Relaxed structures from a DFT study of SiH4 adsorbed on Ni/Si-terminated NiSi(111) precovered with 2.6 Si per nm²

They can include metastable forms and reference structures, such as a clean host or a free molecule. Learned potentials proposed many of the starting structures, and made any amorphous part.

A slab (H4Ni42Si52), relaxed in rev-vdW-DF2 with the first 51 atoms held:
98
Lattice="12.2077 0 0 -3.6401 9.4845 0 0 0 27.5" pbc="T T F"
Si 10.925 0.632 6
Si 5.643 3.794 6
Si 0.36 6.955 6
Ni 10.224 2.833 6.214
Ni 4.942 5.995 6.214
Ni -0.341 9.156 6.214
Si 5.426 0.475 6.349
Si 0.144 3.637 6.349
Si 7.069 6.798 6.349
Si 1.746 1.488 6.425
Si 8.671 4.65 6.425
Si 3.389 7.811 6.425
Ni 3.874 2.291 6.56
Ni -1.409 5.453 6.56
Ni 5.516 8.614 6.56
Si 8.455 1.331 6.774
Si 3.172 4.492 6.774
Si -2.11 7.654 6.774
Ni 6.365 2.25 7.511
Ni 1.083 5.412 7.511
Ni 8.008 8.573 7.511
Ni -0.119 1.743 7.78
Ni 6.806 4.905 7.78
Ni 1.523 8.066 7.78
Si 9.998 2.662 8.517
Si 4.716 5.824 8.517
Si -0.567 8.985 8.517
Ni 2.372 1.702 8.731
Ni 9.297 4.863 8.731
Ni 4.015 8.025 8.731
Si 6.102 0.357 8.942
Si 4.499 2.505 8.866
Si 0.82 3.518 8.942
Si -0.783 5.667 8.866
Si 7.745 6.68 8.942
Si 6.142 8.828 8.866
Ni 8.229 1.16 9.077
Ni 2.947 4.321 9.077
Ni -2.336 7.483 9.077
Si 0.603 0.2 9.291
Si 7.528 3.361 9.291
Si 2.246 6.522 9.291
Ni 10.721 1.119 10.028
Ni 5.438 4.28 10.028
Ni 0.156 7.441 10.028
Ni 4.236 0.612 10.296
Ni -1.046 3.773 10.296
Ni 5.879 6.934 10.296
Si 2.147 1.531 11.033
Si 9.072 4.692 11.033
Si 3.789 7.854 11.033
Ni 6.742 0.564 11.228
Ni 1.46 3.725 11.226
Ni 8.384 6.887 11.229
Si 8.874 1.352 11.431
Si 5.19 2.38 11.436
Si 3.591 4.51 11.43
Si -0.091 5.542 11.435
Si -1.691 7.672 11.43
Si 6.833 8.704 11.433
Ni 0.388 0.018 11.607
Ni 7.312 3.18 11.61
Ni 2.03 6.34 11.608
Si -0.311 2.229 11.794
Si 6.615 5.391 11.792
Si 1.333 8.552 11.794
Ni -0.778 9.468 12.55
Ni 9.785 3.147 12.557
Ni 4.503 6.306 12.55
Ni 3.333 2.547 12.809
Ni -1.947 5.708 12.807
Ni 4.977 8.871 12.807
Si 6.557 0.321 13.55
Si 1.277 3.484 13.548
Si 8.203 6.646 13.55
Ni 5.727 2.45 13.721
Ni 0.446 5.614 13.72
Ni 7.371 8.773 13.716
Si 9.605 1.174 14.024
Ni -0.429 1.801 13.992
Si 7.885 2.904 13.998
Si 4.32 4.337 14.024
Ni 6.496 4.958 13.988
Si 2.605 6.072 13.995
Si -0.963 7.499 14.023
Ni 1.211 8.124 13.992
Si -2.677 9.232 13.989
Si 4.198 0.848 14.338
Si -1.078 4.011 14.341
Si 5.844 7.168 14.331
Si 2.028 1.671 14.897
Si 8.958 4.828 14.889
Si 3.678 7.994 14.897
H -2.966 8.547 17.068
H 7.377 6.991 17.204
H 6.983 9.384 17.428
Si 7.931 8.274 17.728
H 8.131 8.163 19.201

A slab (H4Ni42Si52), relaxed in rev-vdW-DF2 with the first 51 atoms held:
98
Lattice="12.2077 0 0 -3.6401 9.4845 0 0 0 27.5" pbc="T T F"
Si 10.925 0.632 6
Si 5.643 3.794 6
Si 0.36 6.955 6
Ni 10.224 2.833 6.214
Ni 4.942 5.995 6.214
Ni -0.341 9.156 6.214
Si 5.426 0.475 6.349
Si 0.144 3.637 6.349
Si 7.069 6.798 6.349
Si 1.746 1.488 6.425
Si 8.671 4.65 6.425
Si 3.389 7.811 6.425
Ni 3.874 2.291 6.56
Ni -1.409 5.453 6.56
Ni 5.516 8.614 6.56
Si 8.455 1.331 6.774
Si 3.172 4.492 6.774
Si -2.11 7.654 6.774
Ni 6.365 2.25 7.511
Ni 1.083 5.412 7.511
Ni 8.008 8.573 7.511
Ni -0.119 1.743 7.78
Ni 6.806 4.905 7.78
Ni 1.523 8.066 7.78
Si 9.998 2.662 8.517
Si 4.716 5.824 8.517
Si -0.567 8.985 8.517
Ni 2.372 1.702 8.731
Ni 9.297 4.863 8.731
Ni 4.015 8.025 8.731
Si 6.102 0.357 8.942
Si 4.499 2.505 8.866
Si 0.82 3.518 8.942
Si -0.783 5.667 8.866
Si 7.745 6.68 8.942
Si 6.142 8.828 8.866
Ni 8.229 1.16 9.077
Ni 2.947 4.321 9.077
Ni -2.336 7.483 9.077
Si 0.603 0.2 9.291
Si 7.528 3.361 9.291
Si 2.246 6.522 9.291
Ni 10.721 1.119 10.028
Ni 5.438 4.28 10.028
Ni 0.156 7.441 10.028
Ni 4.236 0.612 10.296
Ni -1.046 3.773 10.296
Ni 5.879 6.934 10.296
Si 2.147 1.531 11.033
Si 9.072 4.692 11.033
Si 3.789 7.854 11.033
Ni 6.742 0.564 11.229
Ni 1.46 3.725 11.228
Ni 8.385 6.886 11.227
Si 8.874 1.349 11.429
Si 5.19 2.381 11.433
Si 3.592 4.513 11.431
Si -0.093 5.542 11.436
Si -1.691 7.672 11.431
Si 6.834 8.704 11.435
Ni 0.388 0.017 11.608
Ni 7.313 3.179 11.607
Ni 2.03 6.341 11.61
Si -0.309 2.229 11.793
Si 6.614 5.391 11.794
Si 1.332 8.553 11.793
Ni 9.788 3.145 12.548
Ni 4.502 6.309 12.558
Ni -0.78 9.468 12.551
Ni 3.334 2.548 12.807
Ni -1.949 5.708 12.809
Ni 4.978 8.87 12.807
Si 1.274 3.482 13.549
Si 8.202 6.646 13.548
Si 6.561 0.323 13.55
Ni 5.729 2.451 13.718
Ni 0.444 5.612 13.721
Ni 7.372 8.775 13.72
Si 9.602 1.176 14.019
Ni -0.431 1.801 13.992
Si 7.889 2.911 13.986
Si 4.322 4.336 14.024
Ni 6.495 4.963 13.992
Si 2.602 6.064 13.997
Si -0.962 7.499 14.024
Ni 1.213 8.12 13.989
Si -2.677 9.233 13.995
Si 4.202 0.845 14.333
Si -1.085 4.009 14.338
Si 5.847 7.172 14.342
Si 2.035 1.671 14.895
Si 8.953 4.833 14.899
Si 3.675 7.989 14.887
H 7.807 1.937 17.008
H 5.707 0.731 17.231
H 5.748 3.154 17.464
Si 6.499 1.894 17.726
H 6.743 1.745 19.189

A slab (H4Ni42Si52), relaxed in rev-vdW-DF2 with the first 51 atoms held:
98
Lattice="12.2077 0 0 -3.6401 9.4845 0 0 0 27.5" pbc="T T F"
Si 10.925 0.632 6
Si 5.643 3.794 6
Si 0.36 6.955 6
Ni 10.224 2.833 6.214
Ni 4.942 5.995 6.214
Ni -0.341 9.156 6.214
Si 5.426 0.475 6.349
Si 0.144 3.637 6.349
Si 7.069 6.798 6.349
Si 1.746 1.488 6.425
Si 8.671 4.65 6.425
Si 3.389 7.811 6.425
Ni 3.874 2.291 6.56
Ni -1.409 5.453 6.56
Ni 5.516 8.614 6.56
Si 8.455 1.331 6.774
Si 3.172 4.492 6.774
Si -2.11 7.654 6.774
Ni 6.365 2.25 7.511
Ni 1.083 5.412 7.511
Ni 8.008 8.573 7.511
Ni -0.119 1.743 7.78
Ni 6.806 4.905 7.78
Ni 1.523 8.066 7.78
Si 9.998 2.662 8.517
Si 4.716 5.824 8.517
Si -0.567 8.985 8.517
Ni 2.372 1.702 8.731
Ni 9.297 4.863 8.731
Ni 4.015 8.025 8.731
Si 6.102 0.357 8.942
Si 4.499 2.505 8.866
Si 0.82 3.518 8.942
Si -0.783 5.667 8.866
Si 7.745 6.68 8.942
Si 6.142 8.828 8.866
Ni 8.229 1.16 9.077
Ni 2.947 4.321 9.077
Ni -2.336 7.483 9.077
Si 0.603 0.2 9.291
Si 7.528 3.361 9.291
Si 2.246 6.522 9.291
Ni 10.721 1.119 10.028
Ni 5.438 4.28 10.028
Ni 0.156 7.441 10.028
Ni 4.236 0.612 10.296
Ni -1.046 3.773 10.296
Ni 5.879 6.934 10.296
Si 2.147 1.531 11.033
Si 9.072 4.692 11.033
Si 3.789 7.854 11.033
Ni 6.742 0.564 11.228
Ni 1.46 3.725 11.227
Ni 8.384 6.887 11.229
Si 8.874 1.352 11.431
Si 5.19 2.38 11.436
Si 3.591 4.51 11.43
Si -0.091 5.542 11.435
Si -1.691 7.672 11.43
Si 6.833 8.704 11.433
Ni 0.388 0.018 11.607
Ni 7.312 3.18 11.61
Ni 2.031 6.34 11.608
Si -0.311 2.229 11.794
Si 6.615 5.391 11.793
Si 1.333 8.552 11.793
Ni -0.778 9.468 12.549
Ni 9.785 3.147 12.558
Ni 4.503 6.306 12.551
Ni 3.333 2.547 12.809
Ni -1.947 5.708 12.807
Ni 4.977 8.871 12.807
Si 6.557 0.321 13.549
Si 1.277 3.484 13.548
Si 8.203 6.646 13.55
Ni 5.727 2.45 13.721
Ni 0.446 5.614 13.72
Ni 7.371 8.773 13.716
Si 9.605 1.174 14.024
Ni -0.43 1.801 13.992
Si 7.885 2.903 13.998
Si 4.32 4.337 14.024
Ni 6.496 4.958 13.988
Si 2.605 6.072 13.995
Si -0.963 7.499 14.022
Ni 1.211 8.124 13.991
Si -2.677 9.232 13.988
Si 4.198 0.848 14.338
Si -1.078 4.011 14.342
Si 5.844 7.168 14.332
Si 2.028 1.671 14.898
Si 8.958 4.828 14.888
Si 3.678 7.993 14.896
H -2.895 8.486 17.05
H 7.397 6.997 17.208
H 7.092 9.402 17.448
Si 8.003 8.257 17.729
H 8.223 8.133 19.198

A slab (H4Ni42Si52), relaxed in rev-vdW-DF2 with the first 51 atoms held:
98
Lattice="12.2077 0 0 -3.6401 9.4845 0 0 0 27.5" pbc="T T F"
Si 10.925 0.632 6
Si 5.643 3.794 6
Si 0.36 6.955 6
Ni 10.224 2.833 6.214
Ni 4.942 5.995 6.214
Ni -0.341 9.156 6.214
Si 5.426 0.475 6.349
Si 0.144 3.637 6.349
Si 7.069 6.798 6.349
Si 1.746 1.488 6.425
Si 8.671 4.65 6.425
Si 3.389 7.811 6.425
Ni 3.874 2.291 6.56
Ni -1.409 5.453 6.56
Ni 5.516 8.614 6.56
Si 8.455 1.331 6.774
Si 3.172 4.492 6.774
Si -2.11 7.654 6.774
Ni 6.365 2.25 7.511
Ni 1.083 5.412 7.511
Ni 8.008 8.573 7.511
Ni -0.119 1.743 7.78
Ni 6.806 4.905 7.78
Ni 1.523 8.066 7.78
Si 9.998 2.662 8.517
Si 4.716 5.824 8.517
Si -0.567 8.985 8.517
Ni 2.372 1.702 8.731
Ni 9.297 4.863 8.731
Ni 4.015 8.025 8.731
Si 6.102 0.357 8.942
Si 4.499 2.505 8.866
Si 0.82 3.518 8.942
Si -0.783 5.667 8.866
Si 7.745 6.68 8.942
Si 6.142 8.828 8.866
Ni 8.229 1.16 9.077
Ni 2.947 4.321 9.077
Ni -2.336 7.483 9.077
Si 0.603 0.2 9.291
Si 7.528 3.361 9.291
Si 2.246 6.522 9.291
Ni 10.721 1.119 10.028
Ni 5.438 4.28 10.028
Ni 0.156 7.441 10.028
Ni 4.236 0.612 10.296
Ni -1.046 3.773 10.296
Ni 5.879 6.934 10.296
Si 2.147 1.531 11.033
Si 9.072 4.692 11.033
Si 3.789 7.854 11.033
Ni 6.742 0.563 11.227
Ni 1.459 3.725 11.229
Ni 8.385 6.887 11.228
Si 8.874 1.349 11.431
Si 5.191 2.381 11.435
Si 3.591 4.511 11.428
Si -0.093 5.543 11.433
Si -1.691 7.675 11.432
Si 6.833 8.703 11.436
Ni 0.387 0.018 11.609
Ni 7.313 3.179 11.608
Ni 2.03 6.341 11.607
Si -0.31 2.23 11.793
Si 6.616 5.39 11.793
Si 1.331 8.553 11.794
Ni 4.506 6.306 12.548
Ni 9.785 3.145 12.551
Ni -0.781 9.471 12.559
Ni 3.335 2.547 12.808
Ni -1.948 5.709 12.807
Ni 4.976 8.87 12.809
Si 6.559 0.322 13.549
Si 1.277 3.485 13.549
Si 8.199 6.643 13.549
Ni 5.729 2.452 13.72
Ni 0.447 5.612 13.718
Ni 7.368 8.773 13.721
Si 9.603 1.176 14.024
Ni -0.429 1.797 13.99
Si 7.888 2.91 13.995
Si 4.32 4.338 14.018
Ni 6.494 4.962 13.991
Si 2.607 6.072 13.984
Si -0.961 7.497 14.025
Ni 1.213 8.124 13.992
Si -2.681 9.224 13.996
Si 4.205 0.849 14.343
Si -1.081 4.007 14.334
Si 5.84 7.17 14.338
Si 2.032 1.663 14.884
Si 8.96 4.832 14.895
Si 3.67 7.994 14.901
H 2.594 4.852 16.977
H 0.347 3.962 17.266
H 0.742 6.359 17.454
Si 1.31 5.007 17.724
H 1.564 4.845 19.183

A slab (H4Ni42Si52), relaxed in rev-vdW-DF2 with the first 51 atoms held:
98
Lattice="12.2077 0 0 -3.6401 9.4845 0 0 0 27.5" pbc="T T F"
Si 10.925 0.632 6
Si 5.643 3.794 6
Si 0.36 6.955 6
Ni 10.224 2.833 6.214
Ni 4.942 5.995 6.214
Ni -0.341 9.156 6.214
Si 5.426 0.475 6.349
Si 0.144 3.637 6.349
Si 7.069 6.798 6.349
Si 1.746 1.488 6.425
Si 8.671 4.65 6.425
Si 3.389 7.811 6.425
Ni 3.874 2.291 6.56
Ni -1.409 5.453 6.56
Ni 5.516 8.614 6.56
Si 8.455 1.331 6.774
Si 3.172 4.492 6.774
Si -2.11 7.654 6.774
Ni 6.365 2.25 7.511
Ni 1.083 5.412 7.511
Ni 8.008 8.573 7.511
Ni -0.119 1.743 7.78
Ni 6.806 4.905 7.78
Ni 1.523 8.066 7.78
Si 9.998 2.662 8.517
Si 4.716 5.824 8.517
Si -0.567 8.985 8.517
Ni 2.372 1.702 8.731
Ni 9.297 4.863 8.731
Ni 4.015 8.025 8.731
Si 6.102 0.357 8.942
Si 4.499 2.505 8.866
Si 0.82 3.518 8.942
Si -0.783 5.667 8.866
Si 7.745 6.68 8.942
Si 6.142 8.828 8.866
Ni 8.229 1.16 9.077
Ni 2.947 4.321 9.077
Ni -2.336 7.483 9.077
Si 0.603 0.2 9.291
Si 7.528 3.361 9.291
Si 2.246 6.522 9.291
Ni 10.721 1.119 10.028
Ni 5.438 4.28 10.028
Ni 0.156 7.441 10.028
Ni 4.236 0.612 10.296
Ni -1.046 3.773 10.296
Ni 5.879 6.934 10.296
Si 2.147 1.531 11.033
Si 9.072 4.692 11.033
Si 3.789 7.854 11.033
Ni 6.743 0.564 11.228
Ni 1.46 3.725 11.226
Ni 8.385 6.887 11.228
Si 8.874 1.352 11.432
Si 5.19 2.38 11.435
Si 3.591 4.51 11.43
Si -0.091 5.542 11.435
Si -1.691 7.671 11.43
Si 6.833 8.704 11.433
Ni 0.388 0.017 11.607
Ni 7.313 3.18 11.61
Ni 2.031 6.34 11.608
Si -0.311 2.229 11.794
Si 6.615 5.391 11.792
Si 1.333 8.552 11.793
Ni -0.778 9.467 12.549
Ni 9.784 3.148 12.559
Ni 4.503 6.306 12.551
Ni 3.334 2.547 12.809
Ni -1.947 5.708 12.806
Ni 4.977 8.871 12.807
Si 6.557 0.32 13.549
Si 1.277 3.484 13.547
Si 8.203 6.645 13.548
Ni 5.727 2.45 13.721
Ni 0.447 5.614 13.719
Ni 7.372 8.773 13.716
Si 9.606 1.173 14.024
Ni -0.429 1.801 13.992
Si 7.885 2.9 13.998
Si 4.321 4.337 14.024
Ni 6.497 4.957 13.988
Si 2.606 6.071 13.995
Si -0.963 7.499 14.023
Ni 1.211 8.123 13.991
Si -2.677 9.233 13.989
Si 4.198 0.847 14.338
Si -1.076 4.01 14.342
Si 5.845 7.167 14.332
Si 2.028 1.672 14.898
Si 8.959 4.825 14.883
Si 3.678 7.993 14.896
H -2.977 8.708 17.125
H 7.554 6.946 17.16
H 6.883 9.272 17.442
Si 7.943 8.267 17.737
H 8.116 8.132 19.212
